Relaxed structures from a DFT study of (benzene)(1,3-cyclohexadiene)ruthenium adsorbed on hydroxylated monoclinic ZrO2(-111), with 4.5 bridging OH per nm²

They can include metastable forms and reference structures, such as a clean host or a free molecule. Learned potentials proposed many of the starting structures, and made any amorphous part.

A slab (C12H26O78RuZr36), relaxed in r2SCAN+rVV10 with the first 45 atoms held:
153
Lattice="11.9703 0 0 -4.9808 11.1149 0 0 0 31" pbc="T T F"
H 0.136 2.003 5.001
H 6.455 5.707 5.001
H 0.808 9.414 5
H 7.439 2.711 5.131
H 1.79 6.416 5.131
H -3.862 10.115 5.135
O -0.314 2.757 5.399
O 6.005 6.461 5.4
O 0.357 10.167 5.4
O 7.946 3.331 5.665
O 2.297 7.037 5.664
O -3.355 10.739 5.665
O 10.665 0.424 6.316
O 5.014 4.129 6.315
O -0.636 7.834 6.316
O 4.149 0.677 6.63
O 8.146 0.699 6.563
Zr 9.684 2.355 6.648
O -1.501 4.382 6.631
O 2.496 4.404 6.561
Zr 4.033 6.059 6.648
O -3.155 8.109 6.562
O 4.819 8.087 6.63
Zr -1.617 9.764 6.647
Zr 3.741 2.632 7.046
Zr -1.91 6.337 7.046
Zr 4.411 10.042 7.046
Zr 6.226 0.108 7.101
Zr 0.575 3.813 7.1
Zr 6.894 7.518 7.101
O 1.75 2.014 7.175
O 8.07 5.719 7.178
O 2.42 9.424 7.178
Zr 0.501 0.4 7.405
Zr 6.821 4.106 7.405
Zr 1.17 7.811 7.405
O 5.89 2.14 7.743
O 0.24 5.845 7.743
O 6.559 9.55 7.743
O -0.659 2.231 8.026
O 5.661 5.936 8.027
O 0.011 9.641 8.027
O 8.57 3.07 8.241
O 2.919 6.775 8.241
O -2.731 10.48 8.24
O 3.797 3.01 8.99
O -1.852 6.72 8.984
O 4.466 10.425 8.989
O 6.688 0.197 9.321
O 1.036 3.899 9.316
O 7.351 7.606 9.316
O 0.241 0.318 9.545
O 6.561 4.019 9.546
O 0.911 7.724 9.546
Zr 5.563 2.031 9.845
Zr -0.086 5.734 9.843
Zr 6.227 9.443 9.846
O 4.247 0.465 10.01
O -1.405 4.17 10.008
O 4.914 7.873 10.015
Zr -0.281 2.341 10.171
Zr 6.035 6.044 10.169
Zr 0.387 9.75 10.168
Zr 8.62 3.559 10.261
Zr 2.968 7.258 10.264
Zr -2.682 10.973 10.262
O 9.744 1.728 10.426
O 4.091 5.428 10.417
O -1.558 9.14 10.422
Zr 8.427 0.158 10.591
Zr 2.774 3.861 10.588
Zr -2.877 7.571 10.575
O 1.774 1.877 10.889
O 8.094 5.582 10.88
O 2.446 9.282 10.887
O 7.305 1.996 11.117
O 1.651 5.696 11.112
O -3.997 9.408 11.103
O 4.546 2.88 11.445
O -1.114 6.591 11.43
O 5.203 10.288 11.443
O -0.21 2.861 12.195
O 6.088 6.528 12.198
O 0.446 10.251 12.195
O 8.993 3.675 12.396
O 3.34 7.355 12.399
O -2.305 11.082 12.4
O 8.091 0.044 12.696
O 2.455 3.75 12.69
O -3.207 7.462 12.678
Zr 1.526 1.789 13.04
Zr 7.842 5.492 13.023
Zr 2.195 9.185 13.025
O 0.266 0.173 13.228
Zr 7.772 2.088 13.324
O 6.593 3.884 13.274
Zr 2.11 5.782 13.337
O 0.937 7.59 13.267
Zr -3.54 9.493 13.309
Zr 4.604 3.259 13.385
Zr -1.055 6.971 13.366
Zr 5.257 10.666 13.39
O 9.831 1.524 13.771
Zr -1.343 3.567 13.769
O 0.171 5.207 13.81
O 4.191 5.215 13.807
Zr 4.967 7.241 13.789
O -1.46 8.934 13.781
O 6.511 8.888 13.829
Zr -0.677 10.948 13.78
O 5.851 1.49 13.875
O 3.331 1.756 14.133
O -2.336 5.487 14.124
O 3.989 9.162 14.119
O 0.381 2.602 14.737
O 6.712 6.278 14.771
O 1.06 9.974 14.771
O 8.671 3.145 15.042
O 2.994 6.839 15.039
O -2.668 10.521 15.041
H 7.219 6.923 15.276
H 1.577 10.62 15.265
H 11.562 0.112 15.365
H 8.219 3.902 15.432
H 2.543 7.597 15.428
H 1.847 0.103 15.52
H 0.29 2.091 15.557
C 6.173 11.015 16.351
H 9.797 1.636 16.47
H 2.581 2.006 16.473
H 7.56 9.449 16.815
C 10.222 0.78 16.983
C 6.705 9.999 17.204
H 0.948 3.728 17.253
C 2.096 1.897 17.439
H 5.193 8.498 17.474
C 1.169 2.873 17.88
H -1.999 11.082 17.853
Ru 0.144 0.866 17.977
C 5.762 9.211 18.088
C 2.339 0.753 18.231
C 10.018 0.477 18.365
H 3.767 9.882 18.669
H 6.339 8.612 18.796
C 4.816 10.166 18.827
H 9.481 1.229 18.939
C 0.532 2.721 19.135
C 1.728 0.614 19.512
H -0.202 3.446 19.46
H 4.987 10.114 19.906
C 0.833 1.603 19.959
H -3.062 10.852 20.114
H 0.322 1.481 20.905

A slab (C12H26O78RuZr36), relaxed in r2SCAN+rVV10 with the first 45 atoms held:
153
Lattice="11.9703 0 0 -4.9808 11.1149 0 0 0 31" pbc="T T F"
H 0.136 2.003 5.001
H 6.455 5.707 5.001
H 0.808 9.414 5
H 7.439 2.711 5.131
H 1.79 6.416 5.131
H -3.862 10.115 5.135
O -0.314 2.757 5.399
O 6.005 6.461 5.4
O 0.357 10.167 5.4
O 7.946 3.331 5.665
O 2.297 7.037 5.664
O -3.355 10.739 5.665
O 10.665 0.424 6.316
O 5.014 4.129 6.315
O -0.636 7.834 6.316
O 4.149 0.677 6.63
O 8.146 0.699 6.563
Zr 9.684 2.355 6.648
O -1.501 4.382 6.631
O 2.496 4.404 6.561
Zr 4.033 6.059 6.648
O -3.155 8.109 6.562
O 4.819 8.087 6.63
Zr -1.617 9.764 6.647
Zr 3.741 2.632 7.046
Zr -1.91 6.337 7.046
Zr 4.411 10.042 7.046
Zr 6.226 0.108 7.101
Zr 0.575 3.813 7.1
Zr 6.894 7.518 7.101
O 1.75 2.014 7.175
O 8.07 5.719 7.178
O 2.42 9.424 7.178
Zr 0.501 0.4 7.405
Zr 6.821 4.106 7.405
Zr 1.17 7.811 7.405
O 5.89 2.14 7.743
O 0.24 5.845 7.743
O 6.559 9.55 7.743
O -0.659 2.231 8.026
O 5.661 5.936 8.027
O 0.011 9.641 8.027
O 8.57 3.07 8.241
O 2.919 6.775 8.241
O -2.731 10.48 8.24
O 3.796 3.014 8.992
O -1.852 6.715 8.988
O 4.469 10.426 8.986
O 6.682 0.199 9.319
O 1.039 3.901 9.322
O 7.356 7.604 9.315
O 0.243 0.316 9.546
O 6.561 4.021 9.545
O 0.91 7.723 9.546
Zr -0.086 5.734 9.844
Zr 6.232 9.439 9.844
Zr 5.555 2.036 9.854
O 4.244 0.464 10.016
O -1.402 4.168 10.01
O 4.915 7.875 10.003
Zr -0.28 2.341 10.171
Zr 6.037 6.044 10.167
Zr 0.386 9.751 10.168
Zr 8.622 3.556 10.259
Zr 2.969 7.264 10.258
Zr -2.682 10.964 10.263
O 9.746 1.726 10.421
O 4.092 5.434 10.42
O -1.56 9.133 10.416
Zr 8.424 0.16 10.579
Zr 2.784 3.861 10.598
Zr -2.875 7.568 10.583
O 1.776 1.874 10.89
O 8.1 5.577 10.881
O 2.445 9.29 10.875
O 7.306 1.998 11.107
O 1.655 5.698 11.118
O -4 9.4 11.109
O -1.11 6.583 11.441
O 5.208 10.286 11.44
O 4.538 2.884 11.457
O -0.229 2.837 12.2
O 6.107 6.559 12.185
O 0.44 10.23 12.196
O 8.999 3.662 12.397
O 3.34 7.385 12.389
O -2.308 11.059 12.395
O 8.098 0.05 12.682
O 2.44 3.749 12.708
O -3.203 7.456 12.69
Zr 1.525 1.774 13.026
Zr 7.85 5.483 13.015
Zr 2.195 9.195 13.017
O 6.586 3.888 13.241
O 0.264 0.175 13.251
Zr 7.758 2.085 13.315
Zr 2.113 5.794 13.316
O 0.939 7.587 13.259
Zr -3.536 9.491 13.325
Zr 4.59 3.259 13.42
Zr -1.049 6.963 13.38
Zr 5.267 10.675 13.376
O 4.189 5.251 13.74
O 5.841 1.471 13.806
O 9.833 1.516 13.806
Zr -1.349 3.539 13.79
Zr 4.969 7.258 13.764
O -1.462 8.919 13.805
Zr -0.68 10.947 13.788
O 0.192 5.197 13.872
O 6.512 8.901 13.874
O 3.316 1.742 14.108
O -2.329 5.466 14.123
O 3.992 9.179 14.118
O 0.394 2.558 14.772
O 6.705 6.266 14.766
O 1.07 9.968 14.762
O 8.629 3.137 15.039
O 3.003 6.844 15.035
O -2.676 10.533 15.032
H 7.216 6.927 15.246
H 0.918 3.176 15.295
H 1.569 10.596 15.296
H 1.848 0.171 15.425
H 8.176 3.895 15.428
H 2.547 7.599 15.424
H 5.775 4.127 15.532
C 5.163 3.534 16.212
H 4.509 0.616 16.343
H 3.533 5.004 16.363
H 6.662 2.071 16.681
C 3.928 4.057 16.718
C 5.639 2.369 16.905
H 2.527 1.47 17.119
C 4.69 1.243 17.233
H 7.971 5.558 17.7
C 3.36 1.793 17.759
C 3.403 3.306 17.817
H 5.155 0.578 17.965
H 5.958 6.998 18.107
Ru 5.404 4.046 18.243
H 2.578 3.768 18.357
C 7.254 5.29 18.466
C 6.11 6.096 18.687
H 3.15 1.399 18.757
H 8.224 3.416 18.931
C 7.399 4.075 19.172
C 5.166 5.726 19.68
H 4.282 6.329 19.838
C 6.452 3.689 20.165
C 5.344 4.527 20.415
H 6.569 2.757 20.701
H 4.591 4.221 21.13

A slab (C12H26O78RuZr36), relaxed in r2SCAN+rVV10 with the first 45 atoms held:
153
Lattice="11.9703 0 0 -4.9808 11.1149 0 0 0 31" pbc="T T F"
H 0.136 2.003 5.001
H 6.455 5.707 5.001
H 0.808 9.414 5
H 7.439 2.711 5.131
H 1.79 6.416 5.131
H -3.862 10.115 5.135
O -0.314 2.757 5.399
O 6.005 6.461 5.4
O 0.357 10.167 5.4
O 7.946 3.331 5.665
O 2.297 7.037 5.664
O -3.355 10.739 5.665
O 10.665 0.424 6.316
O 5.014 4.129 6.315
O -0.636 7.834 6.316
O 4.149 0.677 6.63
O 8.146 0.699 6.563
Zr 9.684 2.355 6.648
O -1.501 4.382 6.631
O 2.496 4.404 6.561
Zr 4.033 6.059 6.648
O -3.155 8.109 6.562
O 4.819 8.087 6.63
Zr -1.617 9.764 6.647
Zr 3.741 2.632 7.046
Zr -1.91 6.337 7.046
Zr 4.411 10.042 7.046
Zr 6.226 0.108 7.101
Zr 0.575 3.813 7.1
Zr 6.894 7.518 7.101
O 1.75 2.014 7.175
O 8.07 5.719 7.178
O 2.42 9.424 7.178
Zr 0.501 0.4 7.405
Zr 6.821 4.106 7.405
Zr 1.17 7.811 7.405
O 5.89 2.14 7.743
O 0.24 5.845 7.743
O 6.559 9.55 7.743
O -0.659 2.231 8.026
O 5.661 5.936 8.027
O 0.011 9.641 8.027
O 8.57 3.07 8.241
O 2.919 6.775 8.241
O -2.731 10.48 8.24
O 3.796 3.013 8.992
O -1.853 6.714 8.989
O 4.468 10.425 8.986
O 6.682 0.199 9.319
O 1.039 3.902 9.322
O 7.356 7.603 9.316
O 0.242 0.315 9.546
O 6.562 4.022 9.545
O 0.91 7.723 9.546
Zr -0.087 5.734 9.845
Zr 6.233 9.439 9.844
Zr 5.555 2.036 9.853
O 4.244 0.464 10.019
O -1.402 4.168 10.01
O 4.915 7.875 10.006
Zr -0.281 2.341 10.17
Zr 6.037 6.045 10.168
Zr 0.386 9.751 10.169
Zr 8.621 3.558 10.259
Zr 2.969 7.264 10.258
Zr -2.683 10.962 10.263
O 9.744 1.726 10.42
O 4.091 5.435 10.42
O -1.56 9.132 10.413
Zr 8.425 0.16 10.579
Zr 2.783 3.862 10.598
Zr -2.876 7.567 10.586
O 1.778 1.873 10.888
O 8.098 5.578 10.885
O 2.444 9.289 10.877
O 7.306 2 11.107
O 1.654 5.7 11.118
O -4.001 9.398 11.111
O -1.109 6.585 11.444
O 5.208 10.287 11.439
O 4.543 2.891 11.456
O -0.229 2.837 12.196
O 6.105 6.556 12.19
O 0.437 10.227 12.197
O 8.997 3.664 12.396
O 3.338 7.385 12.391
O -2.311 11.052 12.393
O 8.097 0.049 12.681
O 2.438 3.75 12.706
O -3.203 7.456 12.693
Zr 1.526 1.772 13.021
Zr 7.847 5.484 13.021
Zr 2.191 9.195 13.018
O 0.266 0.172 13.253
Zr 7.763 2.086 13.309
O 6.587 3.887 13.265
Zr 2.113 5.794 13.316
O 0.938 7.588 13.269
Zr -3.534 9.491 13.331
Zr 4.595 3.263 13.417
Zr -1.051 6.962 13.384
Zr 5.268 10.672 13.376
O 4.187 5.251 13.741
O 5.848 1.471 13.808
O 9.836 1.515 13.797
Zr -1.347 3.537 13.788
Zr 4.969 7.261 13.769
O -1.464 8.918 13.81
Zr -0.681 10.949 13.789
O 0.192 5.195 13.873
O 6.51 8.9 13.869
O 3.324 1.739 14.088
O -2.33 5.462 14.123
O 3.989 9.179 14.118
O 0.393 2.553 14.764
O 6.697 6.261 14.772
O 1.066 9.979 14.771
O 8.635 3.128 15.039
O 3.006 6.839 15.04
O -2.655 10.548 15.036
H 0.931 3.163 15.28
H 7.205 6.888 15.299
H 1.581 10.628 15.264
H 1.886 0.197 15.428
H 8.198 3.897 15.424
H 2.554 7.594 15.434
H 5.686 4.389 15.895
C 5.032 3.623 16.301
H 3.316 4.941 16.395
H 6.579 2.115 16.502
C 3.674 3.939 16.603
C 5.531 2.335 16.663
C 4.682 1.363 17.238
C 2.828 2.98 17.21
H 5.075 0.394 17.522
H 1.814 3.247 17.485
C 3.345 1.708 17.569
H 2.709 0.985 18.066
Ru 4.665 3.258 18.453
H 7.562 5.077 18.933
H 5.749 6.495 18.945
H 7.237 2.69 19.475
H 3.516 5.608 19.508
C 6.444 3.41 19.666
C 4.407 5.008 19.683
C 6.903 4.851 19.776
C 5.696 5.798 19.786
C 5.342 2.942 20.451
C 4.222 3.82 20.462
H 7.51 4.98 20.682
H 5.686 6.413 20.696
H 5.298 1.959 20.906
H 3.284 3.541 20.928

A slab (C12H26O78RuZr36), relaxed in r2SCAN+rVV10 with the first 45 atoms held:
153
Lattice="11.9703 0 0 -4.9808 11.1149 0 0 0 31" pbc="T T F"
H 0.136 2.003 5.001
H 6.455 5.707 5.001
H 0.808 9.414 5
H 7.439 2.711 5.131
H 1.79 6.416 5.131
H -3.862 10.115 5.135
O -0.314 2.757 5.399
O 6.005 6.461 5.4
O 0.357 10.167 5.4
O 7.946 3.331 5.665
O 2.297 7.037 5.664
O -3.355 10.739 5.665
O 10.665 0.424 6.316
O 5.014 4.129 6.315
O -0.636 7.834 6.316
O 4.149 0.677 6.63
O 8.146 0.699 6.563
Zr 9.684 2.355 6.648
O -1.501 4.382 6.631
O 2.496 4.404 6.561
Zr 4.033 6.059 6.648
O -3.155 8.109 6.562
O 4.819 8.087 6.63
Zr -1.617 9.764 6.647
Zr 3.741 2.632 7.046
Zr -1.91 6.337 7.046
Zr 4.411 10.042 7.046
Zr 6.226 0.108 7.101
Zr 0.575 3.813 7.1
Zr 6.894 7.518 7.101
O 1.75 2.014 7.175
O 8.07 5.719 7.178
O 2.42 9.424 7.178
Zr 0.501 0.4 7.405
Zr 6.821 4.106 7.405
Zr 1.17 7.811 7.405
O 5.89 2.14 7.743
O 0.24 5.845 7.743
O 6.559 9.55 7.743
O -0.659 2.231 8.026
O 5.661 5.936 8.027
O 0.011 9.641 8.027
O 8.57 3.07 8.241
O 2.919 6.775 8.241
O -2.731 10.48 8.24
O 3.798 3.015 8.986
O -1.854 6.718 8.992
O 4.467 10.419 8.989
O 6.686 0.193 9.316
O 1.032 3.904 9.319
O 7.359 7.607 9.322
O 0.241 0.313 9.545
O 6.562 4.019 9.546
O 0.911 7.726 9.545
Zr 5.563 2.029 9.843
Zr 6.233 9.439 9.845
Zr -0.095 5.74 9.853
O 4.245 0.464 10.007
O -1.406 4.169 10.019
O 4.917 7.873 10.01
Zr -0.284 2.34 10.168
Zr 6.039 6.046 10.17
Zr 0.386 9.749 10.168
Zr 8.618 3.552 10.263
Zr 2.97 7.262 10.259
Zr -2.681 10.969 10.258
O 9.74 1.721 10.413
O 4.093 5.431 10.42
O -1.56 9.14 10.419
Zr 8.425 0.156 10.586
Zr 2.774 3.864 10.579
Zr -2.868 7.567 10.598
O 1.774 1.878 10.877
O 8.098 5.578 10.887
O 2.447 9.283 10.885
O 7.299 1.987 11.11
O 1.655 5.704 11.108
O -3.996 9.405 11.118
O 4.537 2.876 11.438
O 5.211 10.289 11.444
O -1.106 6.598 11.457
O -0.232 2.817 12.196
O 6.09 6.542 12.196
O 0.453 10.258 12.19
O 8.99 3.641 12.392
O 3.345 7.368 12.397
O -2.312 11.088 12.391
O 8.097 0.045 12.693
O 2.446 3.753 12.681
O -3.212 7.456 12.705
Zr 1.522 1.784 13.018
Zr 7.845 5.476 13.02
Zr 2.196 9.188 13.021
O 6.585 3.876 13.249
O 0.268 0.177 13.268
Zr 7.766 2.081 13.329
Zr 2.113 5.79 13.312
O 0.937 7.591 13.272
Zr -3.538 9.497 13.317
Zr 4.598 3.261 13.375
Zr -1.055 6.966 13.418
Zr 5.268 10.666 13.384
O -1.463 8.953 13.747
O 9.837 1.508 13.809
Zr -1.351 3.538 13.788
O 0.197 5.175 13.811
O 4.185 5.219 13.796
Zr 4.973 7.242 13.789
Zr -0.682 10.964 13.769
O 5.84 1.489 13.869
O 6.511 8.9 13.872
O 3.32 1.768 14.117
O -2.328 5.443 14.084
O 3.989 9.167 14.123
O 0.396 2.568 14.77
O 6.711 6.253 14.761
O 1.048 9.969 14.774
O 8.641 3.138 15.034
O 2.99 6.833 15.04
O -2.645 10.548 15.039
H 0.911 3.216 15.263
H 7.253 6.851 15.289
H 1.557 10.607 15.286
H 1.883 0.188 15.433
H 8.201 3.902 15.423
H 2.553 7.603 15.422
H 0.095 8.044 15.973
C -0.609 7.3 16.337
H -2.253 8.71 16.366
H 0.872 5.727 16.578
C -1.958 7.69 16.585
C -0.167 5.999 16.721
C -1.104 5.054 17.216
C -2.876 6.776 17.155
H 8.084 7.084 17.393
H -0.784 4.057 17.497
C -2.431 5.46 17.474
H 8.858 4.768 17.953
Ru -1.103 6.921 18.475
H -0.431 9.621 18.907
H 1.351 7.936 19.49
C -0.718 8.766 19.516
C 0.316 7.812 19.789
H -2.606 9.593 20.077
C -0.157 6.596 20.357
H 0.5 5.747 20.512
C -1.576 6.556 20.55
C -1.785 9.05 20.554
H -1.996 5.584 20.802
H -3.367 7.628 21.004
C -2.293 7.739 21.168
H -1.384 9.717 21.328
H -2.147 7.734 22.257
